Relaxed structures from a DFT study of one Li atom on free-standing pristine monolayer 1T-PtSe2

They can include metastable forms and reference structures, such as a clean host or a free molecule. Learned potentials proposed many of the starting structures, and made any amorphous part.

A slab (LiPt16Se32, net moment 1 μB), relaxed in r2SCAN+rVV10:
49
Lattice="14.737 0 0 -7.3685 12.7626 0 0 0 17" pbc="T T F"
Se 4.607 2.666 6.444
Se 8.281 2.66 6.441
Se 6.438 5.843 6.442
Se -0.923 12.229 6.45
Se 2.758 12.225 6.445
Se 0.92 2.658 6.475
Se 11.984 2.658 6.452
Se -0.916 5.855 6.463
Se 2.755 5.855 6.466
Se 10.132 5.862 6.454
Se -2.766 9.042 6.474
Se 0.92 9.033 6.465
Se 4.609 9.044 6.476
Se 8.289 9.036 6.473
Se -4.605 12.233 6.475
Se 6.44 12.236 6.473
Pt 2.786 1.603 7.795
Pt 6.438 1.593 7.773
Pt 10.142 1.587 7.77
Pt 13.792 1.603 7.8
Pt 0.919 4.788 7.797
Pt 4.603 4.786 7.778
Pt 8.285 4.8 7.772
Pt 11.971 4.787 7.777
Pt -0.921 7.977 7.797
Pt 2.763 7.978 7.797
Pt 6.455 7.951 7.796
Pt 10.125 7.958 7.8
Pt -2.749 11.184 7.798
Pt 0.918 11.169 7.778
Pt 4.585 11.19 7.798
Pt 8.284 11.167 7.781
Se 0.91 0.539 9.141
Se 4.614 0.539 9.125
Se 8.29 0.539 9.091
Se 11.967 0.537 9.135
Se -0.934 3.732 9.118
Se 2.772 3.732 9.119
Se 6.451 3.722 9.092
Se 10.124 3.719 9.09
Se -2.763 6.901 9.119
Se 0.921 6.915 9.125
Se 4.604 6.9 9.117
Se 8.289 6.905 9.131
Se -4.604 10.097 9.139
Se -0.911 10.109 9.12
Se 2.749 10.113 9.117
Se 6.436 10.103 9.145
Li 8.271 11.167 10.559

A slab (LiPt16Se32, net moment 1 μB), relaxed in r2SCAN+rVV10:
49
Lattice="14.737 0 0 -7.3685 12.7626 0 0 0 17" pbc="T T F"
Se 0.947 2.676 6.409
Se 4.678 2.703 6.378
Se 8.287 2.704 6.377
Se 12.019 2.676 6.408
Se 6.483 5.828 6.377
Se -0.886 5.874 6.404
Se 2.797 5.873 6.403
Se 10.169 5.873 6.403
Se -2.726 9.061 6.403
Se 0.954 9.061 6.401
Se 4.64 9.073 6.407
Se 8.325 9.073 6.408
Se -4.579 12.248 6.409
Se 2.807 12.247 6.406
Se -0.886 12.252 6.403
Se 6.485 12.255 6.403
Pt -0.885 1.619 7.738
Pt 2.816 1.628 7.722
Pt 6.483 1.621 7.723
Pt 10.151 1.627 7.721
Pt -2.729 4.809 7.729
Pt 0.958 4.81 7.73
Pt 4.643 4.808 7.723
Pt 8.322 4.807 7.724
Pt -4.57 7.998 7.729
Pt -0.885 7.999 7.731
Pt 2.798 7.997 7.728
Pt 6.483 7.981 7.722
Pt -6.41 11.189 7.737
Pt -2.726 11.191 7.729
Pt 0.955 11.19 7.728
Pt 4.639 11.189 7.734
Se 8.317 0.56 9.049
Se 10.159 3.748 9.05
Se 4.642 6.926 9.049
Se 0.927 0.536 9.098
Se 12.042 0.533 9.098
Se 4.649 0.56 9.051
Se -0.886 3.747 9.058
Se 2.808 3.749 9.051
Se 6.482 3.744 9.053
Se -2.73 6.935 9.057
Se 0.958 6.936 9.057
Se 8.324 6.927 9.05
Se -4.568 10.125 9.057
Se -0.884 10.128 9.057
Se 2.796 10.125 9.054
Se 6.482 10.167 9.099
Li 6.488 12.262 10.623
